Relaxed structures: P4/mbm Hf3Ge2(111) on P63mc AlN(10-10)

1 cell of Hf3Ge2(111) on 4 of AlN(10-10), with [10-1] along [2-42-3]; the film is strained by −0.3% and −0.8% in the plane and +0.6% along its normal. The learned potential PET-MAD placed the film on the substrate, for up to three pairs of terminations. DFT then relaxed up to 6 Å on each side of the interface, with the rest of the substrate held and the rest of the film rigid, and the same atoms of each slab alone.

The interface (56 Al, 16 Ge, 24 Hf and 56 N atoms), relaxed in r2SCAN+rVV10:
152
Lattice="6.2031 4.9718 0 -6.2031 4.9718 0 0 0 43.2" pbc="T T F"
N -3.103 3.088 6.757
N -0.002 3.088 6.757
N 3.1 3.088 6.757
N -0.002 8.06 6.757
Al -3.104 4.838 6.953
Al -0.003 4.838 6.953
Al 3.099 4.838 6.953
Al -0.003 9.81 6.953
Al -1.552 2.504 7.523
Al 1.55 2.504 7.523
Al -1.552 7.476 7.523
Al 1.55 7.476 7.523
N -4.655 5.576 7.586
N -1.553 5.576 7.586
N 1.548 5.576 7.586
N 4.65 5.576 7.586
N -1.552 3.065 9.396
N 1.55 3.065 9.396
Al -4.654 4.949 9.432
Al -1.552 4.949 9.432
Al 1.55 4.949 9.432
Al 4.651 4.949 9.432
N -1.552 8.037 9.396
N 1.55 8.037 9.396
N -0.002 0.586 10.283
Al -3.103 2.49 10.279
Al -0.001 2.49 10.279
Al 3.1 2.489 10.279
N -3.103 5.558 10.283
N -0.002 5.558 10.283
N 3.1 5.558 10.283
Al -0.001 7.461 10.279
N -3.102 3.066 12.077
N 0 3.066 12.077
N 3.102 3.066 12.077
Al -3.102 4.963 12.077
Al 0 4.963 12.077
Al 3.102 4.963 12.077
N 0 8.038 12.077
Al 0 9.935 12.077
Al -1.551 2.478 12.972
Al 1.551 2.478 12.972
N -4.652 5.552 12.972
N -1.551 5.552 12.972
N 1.551 5.552 12.972
N 4.652 5.552 12.972
Al -1.551 7.449 12.972
Al 1.551 7.449 12.972
N -1.551 3.066 14.763
N 1.551 3.066 14.763
Al -4.652 4.963 14.763
Al -1.551 4.963 14.763
Al 1.551 4.963 14.763
Al 4.652 4.963 14.763
N -1.551 8.038 14.763
N 1.551 8.038 14.763
N 0 0.58 15.658
Al 0 2.478 15.658
N -3.102 5.552 15.658
N 0 5.552 15.658
N 3.102 5.552 15.658
Al -3.102 7.449 15.658
Al 0 7.449 15.658
Al 3.102 7.449 15.658
N -3.102 3.066 17.449
N 0 3.066 17.449
N 3.102 3.066 17.449
Al -3.102 4.963 17.449
Al 0 4.963 17.449
Al 3.102 4.963 17.449
N 0 8.038 17.449
Al 0 9.935 17.449
Al -1.551 2.478 18.345
Al 1.551 2.478 18.345
N -4.652 5.552 18.345
N -1.551 5.552 18.345
N 1.551 5.552 18.345
N 4.652 5.552 18.345
Al -1.551 7.449 18.345
Al 1.551 7.449 18.345
N -1.567 3.078 20.112
N 1.568 3.059 20.138
Al 1.54 4.96 20.134
Al 4.657 4.953 20.133
N -1.545 8.033 20.146
N 1.545 8.047 20.13
Al -4.662 4.97 20.154
Al -1.545 4.978 20.151
Al -0.019 2.45 20.954
N 3.101 5.566 21.004
Al 0.011 7.449 21.046
Al 3.091 7.465 21.011
N -0.023 0.556 21.069
N -3.103 5.566 21.052
N 0.013 5.557 21.057
Al -3.076 7.462 21.063
N -0.02 3.067 22.679
N -3.119 3.065 22.804
Al -3.114 4.941 22.838
Al 3.105 5.082 22.79
N 0.021 8.016 22.839
N 3.14 3.111 22.9
Al 0.045 4.941 22.871
Al 6.124 4.932 22.928
Al 1.485 2.386 23.504
Al -1.533 2.548 23.669
N -1.55 5.438 23.727
N -4.676 5.514 23.698
N 1.598 5.574 23.798
N 4.574 5.598 23.838
Al -1.386 7.301 23.847
Al 1.571 7.489 23.787
Hf 3.09 3.763 25.23
Ge 0.383 3.173 25.619
Hf -4.706 5.685 25.849
Hf -1.629 5.049 25.877
Hf 1.31 5.7 26.089
Hf -1.555 1.366 26.166
Ge -3.737 3.179 26.403
Hf -0.271 8.204 27.015
Ge -2.768 6.933 27.479
Ge 3.464 4.557 27.715
Hf 1.015 3.25 28.167
Ge -1.709 3.276 28.301
Hf -3.819 4.946 28.997
Hf -0.728 5.778 29.021
Hf 2.376 6.609 29.023
Hf -0.75 0.765 29.141
Ge 0.256 8.24 29.721
Hf 3.769 3.234 30.083
Ge 1.331 4.585 30.55
Ge 1.333 1.951 30.554
Hf -1.108 3.27 31.006
Ge -3.806 3.269 31.275
Hf -5.928 4.94 32.026
Hf -2.838 5.759 32.002
Hf 3.366 5.751 32.005
Hf 0.275 6.572 32.027
Ge -1.843 8.241 32.745
Hf 1.652 3.268 33.023
Ge -0.812 1.958 33.484
Ge -0.811 4.579 33.485
Hf -3.326 3.271 33.898
Ge 0.162 8.239 34.51
Hf 4.21 5.013 34.973
Hf -4.971 5.757 35.04
Hf 1.23 5.752 35.04
Hf -1.996 6.494 34.97
Ge 2.169 3.269 35.807
Hf -0.579 3.265 35.894
Ge -2.96 4.49 36.492
Ge 3.237 7.023 36.485

The strained slab of P4/mbm Hf3Ge2(111) alone (16 Ge and 24 Hf atoms), relaxed in r2SCAN+rVV10:
40
Lattice="6.2031 4.9718 0 -6.2031 4.9718 0 0 0 25.6" pbc="T T F"
Ge 0.298 3.281 7.172
Hf 3.008 3.281 7.212
Hf -1.666 1.548 8.104
Hf -1.666 5.015 8.104
Hf 1.318 5.723 8.064
Hf -4.885 5.811 8.065
Ge -3.869 3.281 8.345
Hf -0.359 8.254 9.031
Ge 3.392 4.581 9.537
Ge -2.812 6.953 9.537
Hf 0.94 3.282 9.982
Ge -1.777 3.281 10.261
Hf -3.875 4.945 10.945
Hf 2.329 6.589 10.945
Hf -0.765 0.792 10.988
Hf -0.765 5.77 10.989
Ge 0.197 8.253 11.683
Hf 3.725 3.282 12.016
Ge 1.276 1.979 12.466
Ge 1.277 4.585 12.466
Hf -1.163 3.282 12.931
Ge -3.861 3.281 13.2
Hf -2.893 5.771 13.927
Hf 3.311 5.763 13.929
Hf -5.983 4.952 13.951
Hf 0.22 6.584 13.951
Ge -1.897 8.252 14.67
Hf 1.597 3.28 14.948
Ge -0.867 1.97 15.409
Ge -0.866 4.591 15.41
Hf -3.381 3.283 15.823
Ge 0.107 8.251 16.434
Hf 4.155 5.025 16.897
Hf -2.05 6.506 16.895
Hf -5.026 5.769 16.964
Hf 1.175 5.764 16.965
Ge 2.114 3.281 17.732
Hf -0.634 3.277 17.819
Ge -3.014 4.503 18.417
Ge 3.182 7.035 18.41

The interface (56 Al, 16 Ge, 24 Hf and 56 N atoms), relaxed in r2SCAN+rVV10:
152
Lattice="6.2031 4.9718 0 -6.2031 4.9718 0 0 0 43.2" pbc="T T F"
N -3.103 3.088 6.624
N -0.002 3.088 6.624
N 3.1 3.088 6.624
N -0.002 8.06 6.624
Al -3.104 4.838 6.82
Al -0.003 4.838 6.82
Al 3.099 4.838 6.82
Al -0.003 9.81 6.82
Al -1.552 2.504 7.39
Al 1.55 2.504 7.39
Al -1.552 7.476 7.39
Al 1.55 7.476 7.39
N -4.655 5.576 7.453
N -1.553 5.576 7.453
N 1.548 5.576 7.453
N 4.65 5.576 7.453
N -1.552 3.065 9.263
N 1.55 3.065 9.263
Al -4.654 4.949 9.299
Al -1.552 4.949 9.299
Al 1.55 4.949 9.299
Al 4.651 4.949 9.299
N -1.552 8.037 9.263
N 1.55 8.037 9.263
N -0.002 0.586 10.15
Al -3.103 2.49 10.146
Al -0.001 2.49 10.146
Al 3.1 2.489 10.146
N -3.103 5.558 10.15
N -0.002 5.558 10.15
N 3.1 5.558 10.15
Al -0.001 7.461 10.146
N -3.102 3.066 11.944
N 0 3.066 11.944
N 3.102 3.066 11.944
Al -3.102 4.963 11.944
Al 0 4.963 11.944
Al 3.102 4.963 11.944
N 0 8.038 11.944
Al 0 9.935 11.944
Al -1.551 2.478 12.839
Al 1.551 2.478 12.839
N -4.652 5.552 12.839
N -1.551 5.552 12.839
N 1.551 5.552 12.839
N 4.652 5.552 12.839
Al -1.551 7.449 12.839
Al 1.551 7.449 12.839
N -1.551 3.066 14.63
N 1.551 3.066 14.63
Al -4.652 4.963 14.63
Al -1.551 4.963 14.63
Al 1.551 4.963 14.63
Al 4.652 4.963 14.63
N -1.551 8.038 14.63
N 1.551 8.038 14.63
N 0 0.58 15.526
Al 0 2.478 15.526
N -3.102 5.552 15.526
N 0 5.552 15.526
N 3.102 5.552 15.526
Al -3.102 7.449 15.526
Al 0 7.449 15.526
Al 3.102 7.449 15.526
N -3.102 3.066 17.316
N 0 3.066 17.316
N 3.102 3.066 17.316
Al -3.102 4.963 17.316
Al 0 4.963 17.316
Al 3.102 4.963 17.316
N 0 8.038 17.316
Al 0 9.935 17.316
Al -1.551 2.478 18.212
Al 1.551 2.478 18.212
N -4.652 5.552 18.212
N -1.551 5.552 18.212
N 1.551 5.552 18.212
N 4.652 5.552 18.212
Al -1.551 7.449 18.212
Al 1.551 7.449 18.212
N -1.559 3.075 19.994
N 1.55 3.061 20.008
Al -4.662 4.974 20.028
Al -1.554 4.97 20.029
Al 1.54 4.96 20.001
Al 4.667 4.961 20.003
N -1.56 8.032 19.997
N 1.56 8.05 19.981
Al 0.018 7.436 20.839
Al -3.105 2.501 20.889
Al -0.02 2.462 20.878
N 0.008 5.541 20.931
N 3.106 5.574 20.855
Al -3.106 7.45 20.895
N -0.012 0.571 20.951
N -3.113 5.556 20.955
N -0.031 3.041 22.638
Al 3.113 5.063 22.627
N 0.018 8.033 22.581
N -3.128 3.053 22.703
N 3.124 3.123 22.722
Al -3.147 4.931 22.779
Al 0.037 4.919 22.77
Al 6.169 4.96 22.814
Al -1.507 7.296 23.406
Al 1.516 2.477 23.506
Al -1.567 2.498 23.638
N -1.562 5.457 23.616
N 1.631 5.523 23.629
Al 1.526 7.386 23.552
N 4.585 5.53 23.719
N -4.671 5.579 23.703
Hf 3.448 4.071 25.211
Ge -0.233 7.87 25.383
Ge 0.589 3.454 25.683
Hf -1.54 5.338 25.847
Hf -4.621 5.92 25.914
Hf 1.454 6.062 26.182
Hf -1.483 1.865 26.418
Ge -3.614 3.569 26.852
Ge -2.646 7.274 27.596
Hf -0.132 8.848 27.627
Ge 3.493 4.951 27.837
Hf 1.101 3.627 28.297
Ge -1.626 3.709 28.525
Hf -3.754 5.379 29.257
Hf -0.634 6.185 29.268
Hf 2.444 6.995 29.286
Hf -0.724 1.216 29.405
Ge 0.334 8.66 30.131
Hf 3.82 3.646 30.274
Ge 1.399 2.386 30.786
Ge 1.396 4.977 30.786
Hf -1.05 3.676 31.245
Ge -3.749 3.684 31.549
Hf 0.333 0.375 32.287
Hf -2.791 6.175 32.254
Hf 3.41 6.161 32.281
Hf 0.325 6.992 32.264
Ge 4.423 3.684 32.986
Hf 1.707 3.681 33.273
Ge -0.736 2.375 33.748
Ge -0.756 5.001 33.707
Hf -3.243 3.66 34.197
Ge 0.248 8.666 34.815
Hf 4.29 5.412 35.181
Hf 1.284 6.156 35.166
Hf -1.929 6.956 35.209
Hf 1.316 1.211 35.322
Hf -0.49 3.708 36.125
Ge 2.271 3.751 36.066
Ge -2.847 4.858 36.63

The strained slab of P4/mbm Hf3Ge2(111) alone (16 Ge and 24 Hf atoms), relaxed in r2SCAN+rVV10:
40
Lattice="6.2031 4.9718 0 -6.2031 4.9718 0 0 0 25.6" pbc="T T F"
Ge -0.767 7.449 6.952
Ge 0.407 3.561 7.495
Hf 3.156 3.687 7.482
Hf 1.351 6.115 8.335
Hf 1.37 1.176 8.416
Hf -1.62 1.929 8.425
Hf -1.587 5.314 8.363
Ge -3.786 3.642 8.762
Hf -0.302 8.642 9.387
Ge -2.741 7.301 9.849
Ge 3.422 4.949 9.854
Hf 0.983 3.64 10.315
Ge -1.729 3.647 10.607
Hf -0.713 1.157 11.292
Hf -3.83 5.32 11.297
Hf -0.717 6.133 11.324
Hf 2.365 6.953 11.301
Ge 0.247 8.623 12.03
Hf 3.758 3.65 12.337
Ge 1.316 2.353 12.804
Ge 1.313 4.944 12.804
Hf -1.133 3.643 13.263
Ge -3.831 3.651 13.567
Hf 0.25 0.342 14.305
Hf -2.874 6.141 14.272
Hf 3.327 6.128 14.299
Hf 0.242 6.959 14.282
Ge 4.341 3.651 15.004
Hf 1.625 3.648 15.291
Ge -0.839 4.968 15.725
Ge -0.819 2.342 15.766
Hf -3.326 3.627 16.215
Ge 0.165 8.633 16.832
Hf 4.207 5.379 17.199
Hf 1.201 6.123 17.184
Hf -2.012 6.923 17.226
Hf 1.233 1.177 17.34
Hf -0.573 3.675 18.143
Ge 2.189 3.718 18.084
Ge -2.929 4.825 18.648

The interface (56 Al, 16 Ge, 24 Hf and 56 N atoms), relaxed in r2SCAN+rVV10:
152
Lattice="6.2031 4.9718 0 -6.2031 4.9718 0 0 0 43.2" pbc="T T F"
N -3.103 3.088 6.726
N -0.002 3.088 6.726
N 3.1 3.088 6.726
N -0.002 8.06 6.726
Al -3.104 4.838 6.923
Al -0.003 4.838 6.923
Al 3.099 4.838 6.923
Al -0.003 9.81 6.923
Al -1.552 2.504 7.493
Al 1.55 2.504 7.493
Al -1.552 7.476 7.493
Al 1.55 7.476 7.493
N -4.655 5.576 7.556
N -1.553 5.576 7.556
N 1.548 5.576 7.556
N 4.65 5.576 7.556
N -1.552 3.065 9.366
N 1.55 3.065 9.366
Al -4.654 4.949 9.402
Al -1.552 4.949 9.402
Al 1.55 4.949 9.402
Al 4.651 4.949 9.402
N -1.552 8.037 9.366
N 1.55 8.037 9.366
Al -3.103 2.49 10.248
Al -0.001 2.49 10.248
Al 3.1 2.489 10.248
Al -0.001 7.461 10.248
N -0.002 0.586 10.252
N -3.103 5.558 10.252
N -0.002 5.558 10.252
N 3.1 5.558 10.252
N -3.102 3.066 12.047
N 0 3.066 12.047
N 3.102 3.066 12.047
Al -3.102 4.963 12.047
Al 0 4.963 12.047
Al 3.102 4.963 12.047
N 0 8.038 12.047
Al 0 9.935 12.047
Al -1.551 2.478 12.942
Al 1.551 2.478 12.942
N -4.652 5.552 12.942
N -1.551 5.552 12.942
N 1.551 5.552 12.942
N 4.652 5.552 12.942
Al -1.551 7.449 12.942
Al 1.551 7.449 12.942
N -1.551 3.066 14.733
N 1.551 3.066 14.733
Al -4.652 4.963 14.733
Al -1.551 4.963 14.733
Al 1.551 4.963 14.733
Al 4.652 4.963 14.733
N -1.551 8.038 14.733
N 1.551 8.038 14.733
N 0 0.58 15.628
Al 0 2.478 15.628
N -3.102 5.552 15.628
N 0 5.552 15.628
N 3.102 5.552 15.628
Al -3.102 7.449 15.628
Al 0 7.449 15.628
Al 3.102 7.449 15.628
N -3.102 3.066 17.419
N 0 3.066 17.419
N 3.102 3.066 17.419
Al -3.102 4.963 17.419
Al 0 4.963 17.419
Al 3.102 4.963 17.419
N 0 8.038 17.419
Al 0 9.935 17.419
Al -1.551 2.478 18.314
Al 1.551 2.478 18.314
N -4.652 5.552 18.314
N -1.551 5.552 18.314
N 1.551 5.552 18.314
N 4.652 5.552 18.314
Al -1.551 7.449 18.314
Al 1.551 7.449 18.314
N -1.552 3.063 20.119
N 1.546 3.067 20.095
Al -4.655 4.967 20.12
Al -1.555 4.965 20.112
Al 1.546 4.968 20.098
Al 4.659 4.968 20.115
N -1.544 8.042 20.104
N 1.552 8.046 20.101
N 0 0.563 21.041
Al 0.009 2.453 20.991
N -3.101 5.544 21.013
N -0.001 5.576 20.986
N 3.094 5.568 20.977
Al -3.103 7.433 20.969
Al 0.015 7.475 21.01
Al 3.084 7.463 21.012
N 3.124 3.072 22.733
Al 3.101 4.956 22.745
N -3.165 3.105 22.825
N 0.029 3.099 22.763
Al 0.005 4.964 22.757
N 0.04 8.051 22.83
Al -6.154 5 22.911
Al -3.168 4.997 22.858
Al -1.546 2.616 23.573
N 1.545 5.481 23.645
N 4.619 5.709 23.575
Al -1.526 7.398 23.591
Al 1.574 2.498 23.706
N -1.539 5.518 23.656
N -4.637 5.648 23.736
Al 1.541 7.391 23.824
Ge 4.062 5.968 25.43
Ge 3.85 3.52 25.62
Ge -1.435 4.928 25.679
Hf 1.498 4.993 25.71
Hf -3.396 3.088 26.685
Hf -3.56 6.458 26.673
Hf -0.336 2.45 26.77
Hf -0.355 7.325 26.8
Ge -5.553 4.822 27.287
Hf 4.218 4.851 27.904
Ge 1.715 3.55 28.232
Ge 1.72 6.161 28.253
Hf -0.77 4.851 28.688
Ge -3.479 4.839 28.973
Hf 0.616 1.552 29.715
Hf -2.442 2.376 29.709
Hf -2.465 7.322 29.737
Hf 0.62 8.15 29.724
Ge 4.708 4.85 30.487
Hf 2.013 4.851 30.735
Ge -0.447 3.557 31.214
Ge -0.444 6.148 31.213
Hf -2.894 4.854 31.652
Ge -5.584 4.851 31.999
Hf -1.511 1.526 32.712
Hf 1.561 2.373 32.71
Hf 1.564 7.329 32.711
Hf -1.51 8.177 32.711
Ge 2.581 4.85 33.424
Hf -0.129 4.851 33.681
Ge -2.575 3.554 34.109
Ge -2.574 6.15 34.112
Hf -5.031 4.853 34.667
Ge 4.669 4.848 35.275
Hf -0.536 2.41 35.615
Hf 2.489 3.088 35.61
Hf 2.497 6.614 35.611
Hf -0.529 7.288 35.614
Hf -2.248 4.849 36.484
Ge 0.518 4.85 36.477

The strained slab of P4/mbm Hf3Ge2(111) alone (16 Ge and 24 Hf atoms), relaxed in r2SCAN+rVV10:
40
Lattice="6.2031 4.9718 0 -6.2031 4.9718 0 0 0 25.6" pbc="T T F"
Ge 3.728 3.649 7.168
Ge 3.729 6.079 7.167
Ge -1.364 4.864 7.828
Hf 1.364 4.864 7.82
Hf -0.437 2.381 8.68
Hf -3.379 3.132 8.684
Hf -3.379 6.595 8.684
Hf -0.437 7.347 8.68
Ge -5.534 4.864 9.137
Hf 4.166 4.864 9.759
Ge 1.669 3.543 10.185
Ge 1.668 6.184 10.185
Hf -0.81 4.864 10.66
Ge -3.519 4.864 10.928
Hf 0.577 1.565 11.663
Hf -2.499 2.379 11.663
Hf -2.498 7.348 11.662
Hf 0.578 8.163 11.662
Ge 4.669 4.864 12.386
Hf 1.979 4.863 12.67
Ge -0.482 3.568 13.149
Ge -0.478 6.16 13.149
Hf -2.929 4.866 13.588
Ge -5.619 4.863 13.934
Hf -1.546 1.538 14.647
Hf 1.526 2.385 14.646
Hf 1.53 7.341 14.646
Hf -1.545 8.189 14.646
Ge 2.547 4.862 15.359
Hf -0.164 4.863 15.617
Ge -2.609 3.566 16.045
Ge -2.609 6.162 16.047
Hf -5.065 4.865 16.602
Ge 4.635 4.86 17.211
Hf 2.454 3.1 17.546
Hf 2.462 6.626 17.546
Hf -0.564 7.3 17.55
Hf -0.57 2.422 17.55
Hf -2.283 4.861 18.419
Ge 0.484 4.862 18.412
